Relaxed structures: Pbca ZnSb(100) on Fm-3m KH(100)

1 cell of ZnSb(100) on 4 of KH(100), with [001] along [011]; the film is strained by +3.4% and −1.8% in the plane and −0.3% along its normal. The learned potential PET-MAD placed the film on the substrate, for up to three pairs of terminations. DFT then relaxed up to 6 Å on each side of the interface, with the rest of the substrate held and the rest of the film rigid, and the same atoms of each slab alone.

The interface (28 H, 28 K, 32 Sb and 32 Zn atoms), relaxed in r2SCAN+rVV10:
120
Lattice="7.9528 0 0 0 7.9528 0 0 0 57.6" pbc="T T F"
K 0 0 6.86
K 3.976 0 6.86
H 1.983 1.987 6.906
H 5.959 1.987 6.906
K 0 3.976 6.86
K 3.976 3.976 6.86
H 1.983 5.963 6.906
H 5.959 5.963 6.906
H 3.975 0.004 9.67
H 7.951 0.004 9.67
K 1.997 1.996 9.673
K 5.974 1.996 9.673
H 3.975 3.98 9.67
H 7.951 3.98 9.67
K 1.997 5.972 9.673
K 5.974 5.972 9.673
K 0 0 12.48
K 3.976 0 12.48
H 1.988 1.988 12.48
H 5.965 1.988 12.48
K 0 3.976 12.48
K 3.976 3.976 12.48
H 1.988 5.965 12.48
H 5.965 5.965 12.48
H 0 0 15.292
H 3.976 0 15.292
K 1.988 1.988 15.292
K 5.965 1.988 15.292
H 0 3.976 15.292
H 3.976 3.976 15.292
K 1.988 5.965 15.292
K 5.965 5.965 15.292
K 0 0 18.104
K 3.976 0 18.104
H 1.988 1.988 18.104
H 5.965 1.988 18.104
K 0 3.976 18.104
K 3.976 3.976 18.104
H 1.988 5.965 18.104
H 5.965 5.965 18.104
H 3.98 0.001 20.913
K 1.989 1.995 20.921
K 5.965 1.993 20.924
H 0.002 3.988 20.91
K 1.991 5.971 20.925
K 5.968 5.972 20.923
H 0.003 0.001 20.959
H 3.982 3.989 20.959
K 3.963 0.043 23.697
H 1.986 1.992 23.702
H 5.961 2.004 23.711
K 7.941 3.955 23.688
H 2.034 5.978 23.74
H 6.016 5.972 23.751
K 0.012 0.02 23.856
K 3.985 3.98 23.851
Sb 1.566 4.615 26.808
Sb 5.536 7.186 26.791
Zn 7.009 0.874 28.164
Zn 3.041 2.97 28.168
Zn 5.794 5.165 28.462
Zn 1.821 6.638 28.472
Sb 3.812 0.504 28.72
Sb 7.783 3.343 28.718
Sb 3.804 4.603 30.214
Sb 7.779 7.202 30.214
Zn 5.588 0.796 30.821
Zn 1.611 3.055 30.82
Zn 7.576 4.734 31.263
Zn 3.603 7.071 31.266
Sb 1.531 0.618 31.966
Sb 5.507 3.232 31.965
Sb 1.518 4.571 33.257
Sb 5.501 7.239 33.26
Zn 7.599 0.804 33.919
Zn 3.619 3.038 33.913
Zn 5.619 4.782 34.358
Zn 1.639 7.016 34.358
Sb 3.737 0.584 35.015
Sb 7.72 3.256 35.014
Sb 3.735 4.56 36.346
Sb 7.73 7.228 36.35
Zn 5.628 0.803 37
Zn 1.637 3.037 37
Zn 7.599 4.779 37.445
Zn 3.625 7.016 37.448
Sb 1.523 0.595 38.108
Sb 5.501 3.258 38.099
Sb 1.518 4.571 39.434
Sb 5.501 7.239 39.437
Zn 7.599 0.804 40.097
Zn 3.619 3.038 40.09
Zn 5.619 4.782 40.536
Zn 1.639 7.016 40.535
Sb 3.737 0.584 41.192
Sb 7.72 3.256 41.191
Sb 3.735 4.56 42.523
Sb 7.73 7.228 42.527
Zn 5.628 0.803 43.177
Zn 1.637 3.037 43.178
Zn 7.599 4.779 43.622
Zn 3.625 7.016 43.625
Sb 1.523 0.595 44.285
Sb 5.501 3.258 44.276
Sb 1.518 4.571 45.611
Sb 5.501 7.239 45.614
Zn 7.576 0.801 46.288
Zn 3.597 3.054 46.283
Zn 5.584 4.782 46.687
Zn 1.615 7.024 46.692
Sb 3.777 0.611 47.383
Sb 7.751 3.246 47.382
Sb 3.766 4.469 48.805
Sb 7.749 7.344 48.806
Zn 5.797 1.222 49.082
Zn 1.812 2.644 49.088
Zn 6.959 4.893 49.391
Zn 2.991 6.918 49.4
Sb 1.514 0.614 50.728
Sb 5.486 3.248 50.727

The strained slab of Pbca ZnSb(100) alone (32 Sb and 32 Zn atoms), relaxed in r2SCAN+rVV10:
64
Lattice="7.9528 0 0 0 7.9528 0 0 0 38.4" pbc="T T F"
Sb 1.573 4.56 7.243
Sb 5.551 7.239 7.242
Zn 7.041 0.895 8.596
Zn 3.066 2.952 8.594
Zn 5.803 5.209 8.897
Zn 1.822 6.592 8.896
Sb 3.793 0.48 9.147
Sb 7.771 3.366 9.148
Sb 3.815 4.586 10.634
Sb 7.791 7.214 10.637
Zn 5.589 0.788 11.241
Zn 1.615 3.058 11.243
Zn 7.58 4.747 11.683
Zn 3.607 7.051 11.685
Sb 1.549 0.619 12.387
Sb 5.523 3.225 12.385
Sb 1.53 4.567 13.671
Sb 5.514 7.236 13.675
Zn 7.611 0.801 14.334
Zn 3.631 3.034 14.327
Zn 5.632 4.779 14.773
Zn 1.651 7.013 14.772
Sb 3.749 0.581 15.429
Sb 7.733 3.253 15.429
Sb 3.747 4.557 16.761
Sb 7.743 7.225 16.765
Zn 5.64 0.8 17.415
Zn 1.65 3.034 17.415
Zn 7.612 4.776 17.859
Zn 3.638 7.013 17.863
Sb 1.536 0.592 18.522
Sb 5.513 3.255 18.513
Sb 1.53 4.567 19.848
Sb 5.514 7.236 19.852
Zn 7.611 0.801 20.511
Zn 3.631 3.034 20.505
Zn 5.632 4.779 20.95
Zn 1.651 7.013 20.95
Sb 3.749 0.581 21.606
Sb 7.733 3.253 21.606
Sb 3.747 4.557 22.938
Sb 7.743 7.225 22.942
Zn 5.64 0.8 23.592
Zn 1.65 3.034 23.592
Zn 7.612 4.776 24.036
Zn 3.638 7.013 24.04
Sb 1.536 0.592 24.7
Sb 5.513 3.255 24.69
Sb 1.53 4.567 26.025
Sb 5.514 7.236 26.029
Zn 7.589 0.798 26.703
Zn 3.61 3.051 26.697
Zn 5.597 4.779 27.101
Zn 1.627 7.021 27.107
Sb 3.79 0.608 27.797
Sb 7.763 3.242 27.796
Sb 3.779 4.466 29.219
Sb 7.762 7.341 29.22
Zn 5.809 1.219 29.496
Zn 1.824 2.641 29.502
Zn 6.972 4.89 29.806
Zn 3.003 6.915 29.814
Sb 1.527 0.611 31.142
Sb 5.499 3.245 31.141
